Relaxed structures from a DFT study of H2O adsorbed on α-cristobalite SiO2(101) with 4.9 single silanols per nm²

They can include metastable forms and reference structures, such as a clean host or a free molecule. Learned potentials proposed many of the starting structures, and made any amorphous part.

A slab (H18O65Si32), relaxed in r2SCAN+rVV10 with the first 40 atoms held:
115
Lattice="12.8567 0 0 -2.0524 12.6918 0 0 0 25" pbc="T T F"
H 7.08 2.814 5
H 3.353 5.987 5
H -0.375 9.16 5
H 8.755 12.333 5
H 1.73 0.184 5.474
H 10.859 3.357 5.474
H 7.132 6.53 5.474
H 3.405 9.703 5.474
O 5.86 1.102 6.332
O 2.133 4.275 6.332
O 11.262 7.448 6.332
O 7.535 10.621 6.332
Si 6.589 2.542 6.355
Si 2.862 5.715 6.355
Si -0.866 8.888 6.355
Si 8.264 12.061 6.355
Si 2.254 0.294 6.843
O 9.267 0.518 6.773
Si 11.383 3.467 6.843
O 5.539 3.691 6.773
Si 7.656 6.64 6.843
O 1.812 6.864 6.773
Si 3.929 9.813 6.843
O 10.941 10.037 6.773
O 0 2.816 6.898
O 9.129 5.989 6.898
O 5.402 9.162 6.898
O 1.675 12.335 6.898
Si 5.232 0.017 7.345
O 2.383 1.84 7.29
Si 1.505 3.19 7.345
O 11.512 5.013 7.29
Si 10.634 6.363 7.345
O 7.785 8.186 7.29
Si 6.907 9.536 7.345
O 4.058 11.358 7.29
O 7.806 2.577 7.414
O 4.078 5.75 7.414
O 0.351 8.923 7.414
O 9.48 12.096 7.414
Si 9.11 1.723 7.843
O 10.408 2.679 7.863
Si 5.377 4.891 7.855
O 6.678 5.848 7.863
Si 1.648 8.064 7.852
O 2.954 9.016 7.865
Si 10.776 11.237 7.851
O -0.774 12.189 7.864
O 5.274 0.624 8.841
O 1.541 3.837 8.821
O 10.667 7.018 8.816
O 6.897 10.159 8.838
O 8.948 1.143 9.34
O 1.431 7.488 9.345
O 10.54 10.667 9.342
O 5.197 4.31 9.353
O 0.141 2.134 10.23
O 9.178 5.373 10.205
Si 4.609 0.368 10.288
Si 0.893 3.567 10.268
Si 9.991 6.771 10.253
O 5.487 8.527 10.342
Si 6.276 9.94 10.31
O 1.761 11.655 10.266
O 3.601 1.589 10.608
O -0.149 4.75 10.614
O 8.987 7.983 10.599
O 5.279 11.16 10.676
Si 9.461 1.403 10.851
Si 5.679 4.508 10.889
Si 1.92 7.671 10.877
Si 11.078 10.841 10.86
O -0.316 10.188 10.992
O 10.914 0.765 11.121
O 7.16 3.908 11.124
O 3.392 7.039 11.068
O 9.582 2.973 11.197
Si 8.702 4.319 11.346
O 5.781 6.074 11.271
O 2.05 9.224 11.296
O -1.632 12.401 11.257
O 5.761 0.386 11.432
Si 12.471 1.101 11.369
O 2.06 3.592 11.388
O 11.15 6.75 11.381
Si 4.917 7.432 11.397
O 7.464 9.976 11.405
Si 1.2 10.603 11.376
Si -0.391 5.884 11.747
O 8.39 0.672 11.814
Si 3.369 2.712 11.752
O 4.645 3.704 11.841
O 0.883 6.874 11.834
Si 8.77 9.091 11.762
O 10.05 10.074 11.848
Si 5.098 12.334 11.775
O -0.162 1.783 12.832
O 8.932 4.99 12.813
O 1.332 11.279 12.833
O 4.989 8.028 12.912
H 9.84 4.956 13.146
H 0.743 1.74 13.175
O 3.012 1.983 13.164
O -0.759 5.173 13.166
O 8.423 8.367 13.175
H 3.363 1.096 13.307
H -0.368 4.312 13.346
H 8.76 7.476 13.318
H 5.868 8.173 13.282
O 5 11.717 13.288
H 1.897 10.768 13.475
H 5.757 11.904 13.849
H 3.365 9.13 13.951
H 3.824 10.57 14.058
O 3.096 9.981 14.319

A slab (H18O65Si32), relaxed in r2SCAN+rVV10 with the first 40 atoms held:
115
Lattice="12.8567 0 0 -2.0524 12.6918 0 0 0 25" pbc="T T F"
H 7.08 2.814 5
H 3.353 5.987 5
H -0.375 9.16 5
H 8.755 12.333 5
H 1.73 0.184 5.474
H 10.859 3.357 5.474
H 7.132 6.53 5.474
H 3.405 9.703 5.474
O 5.86 1.102 6.332
O 2.133 4.275 6.332
O 11.262 7.448 6.332
O 7.535 10.621 6.332
Si 6.589 2.542 6.355
Si 2.862 5.715 6.355
Si -0.866 8.888 6.355
Si 8.264 12.061 6.355
Si 2.254 0.294 6.843
O 9.267 0.518 6.773
Si 11.383 3.467 6.843
O 5.539 3.691 6.773
Si 7.656 6.64 6.843
O 1.812 6.864 6.773
Si 3.929 9.813 6.843
O 10.941 10.037 6.773
O 0 2.816 6.898
O 9.129 5.989 6.898
O 5.402 9.162 6.898
O 1.675 12.335 6.898
Si 5.232 0.017 7.345
O 2.383 1.84 7.29
Si 1.505 3.19 7.345
O 11.512 5.013 7.29
Si 10.634 6.363 7.345
O 7.785 8.186 7.29
Si 6.907 9.536 7.345
O 4.058 11.358 7.29
O 7.806 2.577 7.414
O 4.078 5.75 7.414
O 0.351 8.923 7.414
O 9.48 12.096 7.414
Si 1.644 8.064 7.846
Si 9.105 1.718 7.855
O 10.408 2.674 7.864
Si 5.375 4.891 7.853
O 6.68 5.845 7.866
O 2.954 9.012 7.867
Si 10.782 11.239 7.853
O -0.773 12.196 7.862
O 5.27 0.659 8.823
O 1.555 3.84 8.817
O 10.643 6.992 8.832
O 6.946 10.159 8.833
O 1.378 7.487 9.33
O 8.916 1.148 9.355
O 5.166 4.319 9.351
O 10.617 10.679 9.359
O 0.103 2.154 10.197
Si 0.881 3.571 10.25
O 1.835 11.64 10.244
Si 4.633 0.384 10.274
O 9.237 5.35 10.318
Si 10.026 6.766 10.304
O 5.543 8.501 10.303
Si 6.324 9.917 10.298
O 3.596 1.574 10.625
O -0.144 4.765 10.591
O 5.298 11.122 10.627
O 9.027 7.979 10.667
Si 1.95 7.65 10.831
Si 9.414 1.352 10.886
Si 5.667 4.51 10.879
O 3.424 7.007 10.904
Si -1.734 10.895 10.885
O 10.894 0.745 11.096
O 7.136 3.883 11.072
O -0.262 10.277 11.113
Si 12.434 1.132 11.348
O 9.522 2.914 11.273
O 5.777 6.063 11.303
Si 4.921 7.436 11.347
O 2.086 9.2 11.259
O -1.616 12.463 11.264
O 5.799 0.426 11.393
O 2.041 3.58 11.382
Si 8.667 4.28 11.399
O 11.231 6.779 11.388
O 7.485 9.942 11.418
Si 1.291 10.603 11.374
Si 3.355 2.711 11.748
O 8.386 0.554 11.848
O 4.616 3.728 11.848
Si -0.339 5.878 11.753
O 0.977 6.833 11.847
Si 8.831 9.119 11.811
O 10.083 10.135 11.849
Si 5.063 12.251 11.764
O -0.226 1.863 12.796
O 4.983 8.118 12.82
O 1.525 11.27 12.841
O 8.745 4.904 12.893
H 0.656 1.787 13.186
O 3.004 2.035 13.186
H -0.47 4.194 13.219
O -0.62 5.146 13.175
H 2.433 11.239 13.174
O 4.698 11.543 13.184
H 9.615 5.088 13.264
O 8.718 8.483 13.29
H 3.414 1.192 13.402
H 8.039 7.821 13.446
H 5.131 10.708 13.39
H 2.559 6.107 13.489
H 4.506 7.563 13.468
H 3.816 5.245 13.583
O 3.433 6.071 13.898
